Relaxed structures from a DFT study of Bi on N's site at the extrinsic stacking fault on (0001) in GaN (P63mc)

They can include metastable forms and reference structures, such as a clean host or a free molecule. Learned potentials proposed many of the starting structures, and made any amorphous part.

A guest at one site (BiGa132N131), relaxed in r2SCAN:
264
Lattice="9.551 -5.5143 0 0 11.0286 0 0 0 28.5262" pbc="T T T"
N 4.776 -2.757 1.94
N 7.96 -2.758 1.94
N 0 0 1.942
N 3.184 0 1.942
N 6.368 0 1.94
N 1.592 2.757 1.942
N 4.775 2.757 1.94
N 7.959 2.757 1.94
N 0.001 5.514 1.94
N 3.184 5.514 1.94
N 6.368 5.514 1.94
N 1.592 8.272 1.94
Ga 6.368 -3.676 2.575
Ga 1.592 -0.92 2.578
Ga 4.777 -0.92 2.577
Ga 7.96 -0.92 2.575
Ga 0 1.838 2.578
Ga 3.184 1.838 2.578
Ga 6.367 1.838 2.575
Ga 1.592 4.596 2.577
Ga 4.776 4.595 2.575
Ga 7.959 4.595 2.577
Ga 0 7.353 2.575
Ga 3.184 7.353 2.575
N 6.369 -3.677 4.52
N 4.778 -0.921 4.525
N 7.96 -0.92 4.52
N -0.001 1.838 4.525
N 3.185 1.838 4.525
N 6.367 1.837 4.52
N 1.592 4.598 4.525
N 4.775 4.594 4.52
N 7.957 4.593 4.525
N 0.001 7.353 4.52
N 3.184 7.353 4.52
N 1.592 10.108 4.525
Ga 7.957 -2.756 5.159
Ga 3.186 -0.002 5.157
Ga 6.372 0.001 5.157
Ga 9.548 0.002 5.157
Ga 1.592 2.759 5.157
Ga 4.779 2.758 5.159
Ga 7.959 2.752 5.157
Ga 3.187 5.516 5.157
Ga 6.364 5.515 5.157
Ga 9.55 5.513 5.157
Ga 1.592 8.267 5.159
Ga 4.777 8.267 5.157
N 7.954 -2.755 7.106
N 3.19 -0.004 7.105
N 6.377 0.002 7.102
N 9.545 0.006 7.102
N 7.958 2.747 7.102
N 1.593 2.763 7.105
N 4.782 2.76 7.106
N 3.191 5.52 7.102
N 6.359 5.516 7.102
N 9.546 5.51 7.105
N 1.593 8.264 7.106
N 4.779 8.262 7.102
Ga 9.546 -3.674 7.729
Ga 4.794 -0.93 7.722
Ga 3.19 1.84 7.729
Ga 1.593 4.615 7.722
Ga 7.942 4.584 7.722
Ga 1.593 10.103 7.729
Ga 7.963 -0.919 7.753
Ga 6.367 1.834 7.753
Ga 9.55 1.84 7.753
Ga 4.773 4.595 7.753
Ga 6.369 7.349 7.753
Ga 3.187 7.354 7.753
N 9.549 -3.676 9.676
N 4.817 -0.943 9.658
N 7.97 -0.922 9.705
N 3.187 1.839 9.676
N 6.362 1.829 9.705
N 9.549 1.847 9.705
N 1.593 4.641 9.658
N 4.766 4.592 9.705
N 7.92 4.571 9.658
N 6.375 7.344 9.705
N 3.188 7.361 9.705
N 1.593 10.106 9.676
Ga 3.231 -0.028 10.246
Ga 1.593 2.809 10.246
Ga 9.506 5.487 10.246
Ga 4.787 -2.761 10.344
Ga 7.965 -2.761 10.346
Ga 6.376 -0.008 10.344
Ga 4.771 2.753 10.346
Ga 7.95 2.753 10.344
Ga 0.003 5.524 10.344
Ga 3.182 5.524 10.344
Ga 6.36 5.506 10.344
Ga 1.593 8.277 10.346
N 3.255 -0.042 12.177
N 1.593 2.837 12.177
N 9.482 5.473 12.177
N 4.784 -2.76 12.298
N 7.962 -2.759 12.306
N 6.374 -0.006 12.298
N 4.775 2.755 12.306
N 7.953 2.754 12.298
N 0.003 5.52 12.298
N 3.183 5.52 12.298
N 6.363 5.508 12.298
N 1.593 8.273 12.306
Ga 1.593 0.918 12.479
Ga 9.548 -1.835 12.946
Ga 4.782 0.92 12.947
Ga 7.96 0.918 12.94
Ga 3.189 3.679 12.947
Ga 4.777 6.432 12.94
Ga 7.955 6.434 12.947
Ga 0 9.184 12.947
Ga 3.186 9.184 12.947
Ga 6.368 -1.839 12.952
Ga 6.369 3.676 12.952
Ga 1.593 6.431 12.952
N 6.344 -1.824 14.912
N 9.476 -1.728 14.916
Bi 1.594 0.918 14.892
N 4.912 0.928 14.916
N 7.961 0.918 14.893
N 9.494 3.553 14.916
N 6.394 3.69 14.912
N 3.262 3.787 14.916
N 1.593 6.403 14.912
N 4.777 6.433 14.893
N 7.826 6.443 14.916
N 3.243 9.068 14.916
Ga 4.757 -0.908 15.565
Ga 7.89 -0.863 15.567
Ga 9.539 1.747 15.567
Ga 6.453 1.87 15.567
Ga 1.593 4.571 15.565
Ga 7.981 4.606 15.565
Ga 4.848 4.651 15.567
Ga 3.199 7.262 15.567
Ga 6.284 7.384 15.567
Ga 9.19 -3.468 15.719
Ga 3.548 2.047 15.719
Ga 1.593 9.69 15.719
N 6.346 -3.658 17.53
N 4.767 -0.914 17.522
N 7.933 -0.909 17.53
N 6.392 1.856 17.53
N 1.593 4.583 17.522
N 4.805 4.605 17.53
N 7.971 4.601 17.522
N 0.006 7.323 17.53
N 3.18 7.323 17.53
N 9.475 -3.632 17.642
N 3.263 1.882 17.642
N 1.593 10.019 17.642
Ga 0.002 0 18.177
Ga 3.184 0 18.176
Ga 6.353 0.02 18.176
Ga 9.543 -0.025 18.176
Ga 1.593 2.756 18.177
Ga 7.986 2.76 18.176
Ga 3.194 5.49 18.176
Ga 6.385 5.534 18.176
Ga 4.751 8.275 18.176
Ga 7.894 -2.72 18.25
Ga 4.843 2.795 18.25
Ga 1.593 8.194 18.25
N 0.002 0.001 20.131
N 3.183 0.001 20.131
N 6.362 0.008 20.128
N 9.548 -0.01 20.128
N 1.593 2.755 20.131
N 7.971 2.758 20.128
N 3.189 5.504 20.128
N 6.375 5.523 20.128
N 4.766 8.273 20.128
N 7.935 -2.743 20.178
N 4.802 2.772 20.178
N 1.593 8.242 20.178
Ga 9.548 -3.674 20.764
Ga 4.772 -0.917 20.769
Ga 7.951 -0.906 20.786
Ga 3.189 1.841 20.764
Ga 6.384 1.84 20.786
Ga 9.546 1.823 20.786
Ga 1.593 4.59 20.769
Ga 4.786 4.608 20.786
Ga 7.965 4.598 20.769
Ga 3.191 7.338 20.786
Ga 6.353 7.354 20.786
Ga 1.593 10.104 20.764
N 1.593 -0.92 22.715
N 4.777 -0.919 22.718
N 7.958 -0.914 22.728
N 0 1.839 22.715
N 3.186 1.839 22.715
N 6.374 1.837 22.729
N 9.548 1.834 22.729
N 1.593 4.596 22.718
N 4.778 4.601 22.729
N 7.959 4.595 22.718
N 3.188 7.348 22.729
N 6.363 7.352 22.728
Ga 4.775 -2.755 23.363
Ga 7.96 -2.757 23.353
Ga 0.002 0.001 23.351
Ga 3.183 0.001 23.351
Ga 6.366 0.001 23.363
Ga 1.593 2.756 23.351
Ga 4.777 2.758 23.353
Ga 7.961 2.759 23.363
Ga 0.002 5.512 23.363
Ga 3.184 5.512 23.363
Ga 6.371 5.515 23.363
Ga 1.593 8.271 23.353
N 4.775 -2.756 25.308
N 7.96 -2.757 25.301
N 0.001 0 25.299
N 3.184 0 25.299
N 6.367 0 25.307
N 1.592 2.757 25.299
N 4.776 2.757 25.301
N 7.96 2.759 25.308
N 0.001 5.513 25.308
N 3.183 5.513 25.308
N 6.369 5.515 25.308
N 1.592 8.272 25.301
Ga 6.369 -3.675 25.94
Ga 1.592 -0.918 25.936
Ga 4.774 -0.917 25.941
Ga 7.959 -0.92 25.94
Ga 0.001 1.838 25.936
Ga 3.184 1.838 25.936
Ga 6.367 1.839 25.94
Ga 1.592 4.593 25.941
Ga 4.777 4.595 25.94
Ga 7.962 4.597 25.941
Ga 0.002 7.353 25.94
Ga 3.183 7.353 25.94
N 6.368 -3.676 27.886
N 1.592 -0.918 27.884
N 4.775 -0.918 27.886
N 7.959 -0.919 27.886
N 0.001 1.838 27.884
N 3.184 1.838 27.884
N 6.368 1.839 27.886
N 1.592 4.594 27.886
N 4.776 4.595 27.886
N 7.961 4.596 27.886
N 0.001 7.353 27.886
N 3.184 7.353 27.886
Ga 4.776 -2.757 28.52
Ga 7.96 -2.757 28.52
Ga 0.001 0.001 28.522
Ga 3.183 0.001 28.522
Ga 6.367 0 28.52
Ga 1.592 2.756 28.522
Ga 4.775 2.757 28.52
Ga 7.96 2.758 28.52
Ga 0.001 5.514 28.52
Ga 3.184 5.514 28.52
Ga 6.368 5.514 28.52
Ga 1.592 8.272 28.52

A guest at one site (BiGa132N131), relaxed in r2SCAN:
264
Lattice="9.551 -5.5143 0 0 11.0286 0 0 0 28.5262" pbc="T T T"
N 4.774 -2.757 1.926
N 7.96 -2.756 1.933
N 0 0 1.936
N 3.184 -0.001 1.933
N 6.367 0 1.928
N 1.591 2.758 1.933
N 4.776 2.758 1.926
N 7.958 2.757 1.933
N 0 5.513 1.926
N 3.184 5.514 1.928
N 6.367 5.513 1.933
N 1.593 8.271 1.933
Ga 6.364 -3.674 2.561
Ga 1.592 -0.919 2.571
Ga 4.779 -0.921 2.566
Ga 7.959 -0.915 2.566
Ga 0 1.839 2.571
Ga 3.187 1.84 2.561
Ga 6.364 1.836 2.566
Ga 1.592 4.599 2.566
Ga 4.772 4.593 2.566
Ga 7.959 4.595 2.571
Ga 0 7.349 2.561
Ga 3.187 7.351 2.566
N 6.36 -3.672 4.504
N 1.594 -0.921 4.522
N 4.782 -0.923 4.511
N 7.959 -0.911 4.511
N 0 1.841 4.522
N 3.191 1.842 4.504
N 6.361 1.834 4.511
N 1.592 4.603 4.511
N 4.769 4.592 4.511
N 7.956 4.594 4.522
N 0 7.344 4.504
N 3.19 7.348 4.511
Ga 7.946 -2.749 5.136
Ga 3.198 0.007 5.136
Ga 7.958 2.741 5.136
Ga 1.605 2.766 5.136
Ga 6.353 5.522 5.136
Ga 1.592 8.256 5.136
Ga 4.774 -2.756 5.16
Ga 0 0 5.154
Ga 6.367 0 5.161
Ga 4.777 2.758 5.16
Ga 0 5.512 5.16
Ga 3.184 5.514 5.161
N 4.772 -2.755 7.111
N 7.933 -2.74 7.076
N 0 0 7.122
N 3.212 0.014 7.076
N 6.367 0 7.11
N 7.957 2.725 7.076
N 1.618 2.775 7.076
N 4.779 2.759 7.111
N 0 5.51 7.111
N 3.184 5.514 7.11
N 6.339 5.529 7.076
N 1.594 8.24 7.076
Ga 1.649 -0.952 7.658
Ga 0 1.904 7.658
Ga 7.902 4.562 7.658
Ga 6.364 -3.674 7.75
Ga 4.781 -0.919 7.756
Ga 7.956 -0.914 7.756
Ga 3.187 1.84 7.75
Ga 6.365 1.833 7.756
Ga 1.595 4.6 7.756
Ga 4.77 4.595 7.756
Ga 0 7.349 7.75
Ga 3.186 7.347 7.756
N 1.67 -0.964 9.585
N 0 1.928 9.585
N 7.881 4.55 9.585
N 6.368 -3.676 9.708
N 4.781 -0.92 9.706
N 7.957 -0.914 9.707
N 3.183 1.838 9.708
N 6.364 1.834 9.707
N 1.594 4.601 9.706
N 4.77 4.594 9.707
N 3.187 7.348 9.707
N 0 7.353 9.708
Ga 0 0 9.843
Ga 6.367 0 10.348
Ga 3.184 5.514 10.348
Ga 4.772 -2.755 10.354
Ga 7.954 -2.754 10.354
Ga 3.189 0.003 10.354
Ga 1.597 2.76 10.354
Ga 4.779 2.759 10.354
Ga 7.959 2.751 10.354
Ga 0 5.51 10.354
Ga 6.362 5.517 10.354
Ga 1.592 8.265 10.354
N 4.749 -2.742 12.314
N 7.882 -2.647 12.321
Bi 0 0 12.266
N 3.318 0.012 12.321
N 6.367 0 12.3
N 7.903 2.635 12.321
N 4.801 2.772 12.314
N 1.669 2.867 12.321
N 0 5.484 12.314
N 3.184 5.515 12.3
N 6.233 5.526 12.321
N 1.648 8.15 12.321
Ga 3.162 -1.826 12.968
Ga 6.296 -1.783 12.971
Ga 7.947 0.83 12.971
Ga 4.859 0.953 12.971
Ga 0 3.652 12.968
Ga 3.255 3.732 12.971
Ga 6.389 3.688 12.968
Ga 1.604 6.344 12.971
Ga 4.692 6.467 12.971
Ga 7.605 -4.391 13.125
Ga 1.946 1.124 13.125
Ga 0 8.782 13.125
N 3.171 -1.831 14.925
N 6.339 -1.828 14.935
N 4.798 0.938 14.935
N 7.964 0.89 14.935
N 0 3.662 14.924
N 3.212 3.686 14.935
N 6.379 3.683 14.925
N 1.587 6.404 14.935
N 4.752 6.452 14.935
N 7.883 -4.551 15.048
N 1.668 0.963 15.048
N 0 9.102 15.048
Ga 1.59 -0.918 15.583
Ga 4.757 -0.9 15.576
Ga 7.952 -0.944 15.576
Ga 0 1.837 15.583
Ga 6.392 1.844 15.576
Ga 1.599 4.57 15.576
Ga 4.793 4.614 15.576
Ga 7.96 4.596 15.583
Ga 3.158 7.359 15.576
Ga 6.302 -3.639 15.653
Ga 3.249 1.876 15.653
Ga 0 7.277 15.653
N 1.592 -0.919 17.541
N 4.767 -0.911 17.53
N 7.956 -0.93 17.53
N 0 1.839 17.541
N 6.378 1.841 17.53
N 1.594 4.584 17.53
N 4.783 4.603 17.53
N 7.958 4.595 17.541
N 3.173 7.356 17.53
N 6.34 -3.66 17.583
N 3.211 1.854 17.583
N 0 7.321 17.583
Ga 7.957 -2.762 18.184
Ga 4.751 -2.743 18.195
Ga 0 0 18.179
Ga 3.181 0.004 18.184
Ga 6.367 0 18.17
Ga 1.594 2.753 18.184
Ga 4.8 2.771 18.195
Ga 7.964 2.757 18.184
Ga 0 5.486 18.195
Ga 3.183 5.514 18.17
Ga 6.37 5.518 18.184
Ga 1.587 8.272 18.184
N 4.766 -2.752 20.137
N 7.958 -2.758 20.131
N 0 0 20.128
N 3.183 0.001 20.131
N 6.367 0 20.121
N 1.592 2.756 20.131
N 4.784 2.762 20.137
N 7.96 2.757 20.131
N 0 5.504 20.137
N 3.183 5.514 20.121
N 6.368 5.515 20.131
N 1.59 8.271 20.131
Ga 6.363 -3.674 20.762
Ga 1.591 -0.919 20.765
Ga 4.774 -0.914 20.767
Ga 7.955 -0.922 20.767
Ga 0 1.837 20.765
Ga 3.187 1.84 20.762
Ga 6.372 1.837 20.767
Ga 1.595 4.592 20.767
Ga 4.776 4.6 20.767
Ga 7.96 4.596 20.765
Ga 0 7.348 20.762
Ga 3.179 7.351 20.767
N 6.366 -3.676 22.71
N 1.591 -0.919 22.712
N 4.776 -0.917 22.713
N 7.957 -0.92 22.713
N 0 1.838 22.712
N 3.185 1.839 22.71
N 6.368 1.837 22.713
N 1.593 4.595 22.713
N 4.775 4.597 22.713
N 7.959 4.595 22.712
N 0 7.351 22.71
N 3.182 7.351 22.713
Ga 4.775 -2.757 23.346
Ga 7.958 -2.758 23.347
Ga 0 0 23.348
Ga 3.183 0.001 23.347
Ga 6.367 0 23.35
Ga 1.592 2.756 23.347
Ga 4.776 2.757 23.346
Ga 7.96 2.757 23.347
Ga 0 5.514 23.346
Ga 3.183 5.514 23.35
Ga 6.368 5.515 23.347
Ga 1.59 8.271 23.347
N 4.775 -2.757 25.293
N 7.959 -2.758 25.293
N 0 0 25.294
N 3.183 0 25.293
N 6.367 0 25.295
N 1.591 2.756 25.293
N 4.775 2.757 25.293
N 7.96 2.758 25.293
N 0 5.514 25.293
N 3.183 5.514 25.295
N 6.368 5.515 25.293
N 1.591 8.272 25.293
Ga 6.367 -3.676 25.929
Ga 1.591 -0.919 25.93
Ga 4.775 -0.919 25.928
Ga 7.959 -0.92 25.928
Ga 0 1.838 25.93
Ga 3.183 1.838 25.929
Ga 6.368 1.839 25.928
Ga 1.591 4.595 25.928
Ga 4.776 4.596 25.928
Ga 7.959 4.595 25.93
Ga 0 7.353 25.929
Ga 3.183 7.353 25.928
N 6.368 -3.676 27.876
N 1.591 -0.919 27.877
N 4.775 -0.918 27.874
N 7.959 -0.92 27.874
N 0 1.838 27.877
N 3.183 1.838 27.876
N 6.368 1.838 27.874
N 1.592 4.594 27.874
N 4.776 4.596 27.874
N 7.959 4.596 27.877
N 0 7.353 27.876
N 3.183 7.353 27.874
Ga 4.775 -2.757 28.508
Ga 7.959 -2.757 28.512
Ga 0 0 28.514
Ga 3.183 -0.001 28.512
Ga 6.367 0 28.508
Ga 1.591 2.757 28.512
Ga 4.776 2.758 28.508
Ga 7.959 2.757 28.512
Ga 0 5.513 28.508
Ga 3.183 5.514 28.508
Ga 6.367 5.514 28.512
Ga 1.592 8.272 28.512

A guest at one site (BiGa132N131), relaxed in r2SCAN:
264
Lattice="9.551 -5.5143 0 0 11.0286 0 0 0 28.5262" pbc="T T T"
Ga 4.776 -2.756 0.008
Ga 7.961 -2.759 0.008
Ga 0.002 0 0.005
Ga 3.184 0.001 0.004
Ga 6.366 0 0.005
Ga 1.593 2.756 0.004
Ga 4.775 2.756 0.004
Ga 7.958 2.756 0.008
Ga 0.002 5.513 0.008
Ga 3.184 5.512 0.005
Ga 6.367 5.513 0.008
Ga 1.592 8.272 0.008
N 4.776 -2.757 1.953
N 7.961 -2.758 1.953
N 0.001 0 1.951
N 3.184 0 1.951
N 6.368 0 1.951
N 1.593 2.756 1.951
N 4.776 2.756 1.951
N 7.959 2.756 1.953
N 0.001 5.513 1.953
N 3.184 5.513 1.951
N 6.367 5.513 1.953
N 1.592 8.272 1.953
Ga 6.368 -3.677 2.587
Ga 1.592 -0.919 2.588
Ga 4.776 -0.919 2.588
Ga 7.96 -0.92 2.587
Ga 0.001 1.837 2.588
Ga 3.184 1.837 2.587
Ga 6.367 1.837 2.588
Ga 1.593 4.594 2.588
Ga 4.776 4.594 2.588
Ga 7.96 4.595 2.587
Ga 0.001 7.352 2.587
Ga 3.184 7.352 2.587
N 6.368 -3.677 4.532
N 1.592 -0.919 4.534
N 4.777 -0.919 4.534
N 7.96 -0.92 4.533
N 0.001 1.837 4.534
N 3.184 1.837 4.534
N 6.368 1.837 4.534
N 1.593 4.595 4.534
N 4.776 4.595 4.534
N 7.959 4.594 4.533
N 0.001 7.352 4.532
N 3.184 7.353 4.533
Ga 4.777 -2.758 5.168
Ga 7.959 -2.759 5.168
Ga 3.184 -0.001 5.168
Ga 6.369 -0.001 5.169
Ga 1.592 2.757 5.168
Ga 4.777 2.757 5.168
Ga 7.961 2.756 5.168
Ga 0.001 5.515 5.168
Ga 3.184 5.515 5.169
Ga 6.368 5.515 5.168
Ga 1.591 8.27 5.168
Ga 0 11.027 5.169
N 4.779 -2.758 7.114
N 7.958 -2.76 7.114
N 3.184 -0.002 7.115
N 6.372 -0.003 7.116
N 1.591 2.757 7.115
N 4.777 2.757 7.115
N 7.962 2.754 7.114
N 0.002 5.517 7.114
N 3.184 5.518 7.116
N 6.367 5.517 7.114
N 9.548 5.512 7.116
N 1.589 8.27 7.114
Ga 9.549 -3.678 7.748
Ga 4.778 -0.922 7.748
Ga 7.967 -0.924 7.749
Ga 3.184 1.837 7.746
Ga 6.371 1.837 7.748
Ga 1.592 4.597 7.748
Ga 4.777 4.597 7.748
Ga 7.953 4.591 7.749
Ga 3.184 7.36 7.749
Ga 1.59 10.107 7.748
Ga 6.368 -3.677 7.759
Ga 0.001 7.352 7.759
N 6.368 -3.677 9.71
N 9.548 -3.682 9.694
N 4.782 -0.92 9.694
N 7.977 -0.93 9.693
N 3.184 1.837 9.692
N 6.372 1.833 9.694
N 1.595 4.6 9.694
N 4.774 4.6 9.694
N 7.942 4.584 9.693
N 0.001 7.352 9.71
N 3.184 7.372 9.693
N 1.587 10.108 9.694
Ga 4.778 -2.752 10.346
Ga 7.964 -2.762 10.346
Ga 3.184 -0.005 10.316
Ga 6.387 -0.012 10.31
Ga 1.588 2.759 10.316
Ga 4.78 2.759 10.316
Ga 7.956 2.752 10.346
Ga 0.007 5.512 10.346
Ga 3.184 5.536 10.31
Ga 6.362 5.512 10.346
Ga 9.532 5.503 10.31
Ga 1.591 8.277 10.346
N 6.41 -0.025 12.247
N 9.51 5.489 12.247
N 3.184 5.562 12.247
N 7.968 -2.766 12.3
N 4.779 -2.746 12.3
N 3.184 -0.004 12.265
N 7.951 2.748 12.3
N 1.59 2.758 12.265
N 4.779 2.758 12.265
N 0.012 5.51 12.3
N 6.357 5.51 12.3
N 1.59 8.282 12.3
Ga 1.544 0.89 12.835
Ga 4.825 0.89 12.835
Ga 3.184 3.732 12.835
Ga 3.184 -1.832 12.944
Ga 6.38 -1.842 12.94
Ga 7.968 0.91 12.94
Ga 0.007 3.672 12.944
Ga 6.362 3.672 12.944
Ga 9.54 3.672 12.94
Ga 1.596 6.444 12.94
Ga 4.773 6.444 12.94
Ga 7.951 6.424 12.94
N 1.52 0.876 14.764
N 4.849 0.876 14.764
N 3.184 3.76 14.764
N 3.184 -1.835 14.905
N 6.377 -1.84 14.894
N 7.965 0.911 14.894
N 0.004 3.674 14.905
N 6.365 3.674 14.905
N 9.543 3.674 14.894
N 1.596 6.441 14.894
N 4.773 6.441 14.894
N 7.955 6.426 14.894
Ga 3.184 1.837 15.047
Ga 6.368 -3.677 15.533
Ga 9.547 -3.678 15.542
Ga 4.779 -0.924 15.542
Ga 6.373 1.837 15.542
Ga 1.591 4.599 15.542
Ga 4.778 4.599 15.542
Ga 0.001 7.352 15.533
Ga 1.589 10.105 15.542
Ga 7.96 -0.92 15.553
Ga 7.96 4.594 15.553
Ga 3.184 7.352 15.553
N 6.368 -3.677 17.484
N 9.417 -3.672 17.511
N 4.839 -1.039 17.511
N 7.937 -0.907 17.515
Bi 3.184 1.837 17.453
N 6.503 1.843 17.511
N 7.982 4.607 17.515
N 1.521 4.708 17.511
N 4.848 4.709 17.511
N 3.184 7.326 17.515
N 0.001 7.352 17.484
N 1.53 9.989 17.511
Ga 7.876 -2.732 18.164
Ga 0.02 0.01 18.174
Ga 6.349 0.01 18.174
Ga 9.487 0.059 18.164
Ga 8.044 2.782 18.164
Ga 3.184 5.491 18.174
Ga 6.432 5.573 18.164
Ga 1.573 8.185 18.164
Ga 4.796 8.185 18.164
Ga 3.184 -0.416 18.304
Ga 1.233 2.964 18.303
Ga 5.136 2.964 18.303
N 7.943 -2.751 20.125
N 0.007 0.003 20.133
N 6.361 0.003 20.133
N 9.537 0.011 20.125
N 7.977 2.763 20.125
N 3.184 5.506 20.133
N 6.382 5.525 20.125
N 1.59 8.252 20.125
N 4.779 8.252 20.125
N 3.184 -0.086 20.222
N 1.519 2.799 20.222
N 4.85 2.799 20.222
Ga 3.184 1.837 20.701
Ga 6.368 -3.677 20.783
Ga 9.514 -3.686 20.812
Ga 4.803 -0.948 20.812
Ga 7.956 -0.918 20.772
Ga 6.406 1.829 20.812
Ga 1.581 4.632 20.812
Ga 4.787 4.632 20.812
Ga 7.963 4.597 20.772
Ga 3.184 7.348 20.772
Ga 0.001 7.352 20.783
Ga 1.566 10.081 20.812
N 6.368 -3.677 22.73
N 9.537 -3.685 22.75
N 4.791 -0.928 22.75
N 7.963 -0.921 22.724
N 3.184 1.837 22.682
N 6.383 1.829 22.75
N 1.592 4.611 22.75
N 4.776 4.611 22.75
N 7.957 4.593 22.724
N 0.001 7.352 22.73
N 3.184 7.355 22.724
N 1.578 10.1 22.75
Ga 3.184 0.004 23.345
Ga 1.596 2.754 23.345
Ga 4.772 2.754 23.345
Ga 7.954 -2.754 23.376
Ga 6.377 -0.006 23.381
Ga 9.546 0.002 23.376
Ga 7.965 2.76 23.376
Ga 3.184 5.524 23.381
Ga 6.374 5.517 23.376
Ga 9.543 5.509 23.381
Ga 1.593 8.264 23.376
Ga 4.776 8.264 23.376
N 7.957 -2.755 25.32
N 3.184 0.001 25.3
N 6.37 -0.002 25.323
N 9.548 0 25.32
N 1.594 2.756 25.3
N 4.775 2.756 25.3
N 7.962 2.759 25.32
N 3.184 5.516 25.323
N 6.371 5.515 25.32
N 9.549 5.512 25.323
N 1.593 8.267 25.32
N 4.775 8.267 25.32
Ga 1.596 -0.919 25.946
Ga 4.773 -0.919 25.946
Ga 0.003 1.84 25.946
Ga 3.184 1.837 25.941
Ga 6.366 1.84 25.946
Ga 1.592 4.591 25.946
Ga 4.777 4.591 25.946
Ga 6.368 -3.677 25.957
Ga 7.959 -0.919 25.959
Ga 7.96 4.595 25.959
Ga 0.001 7.352 25.957
Ga 3.184 7.351 25.959
N 6.368 -3.677 27.901
N 1.594 -0.919 27.894
N 4.775 -0.919 27.894
N 7.96 -0.92 27.902
N 0.002 1.838 27.894
N 3.184 1.838 27.89
N 6.367 1.838 27.894
N 1.592 4.593 27.894
N 4.776 4.593 27.894
N 7.96 4.595 27.902
N 0.001 7.352 27.901
N 3.184 7.352 27.902
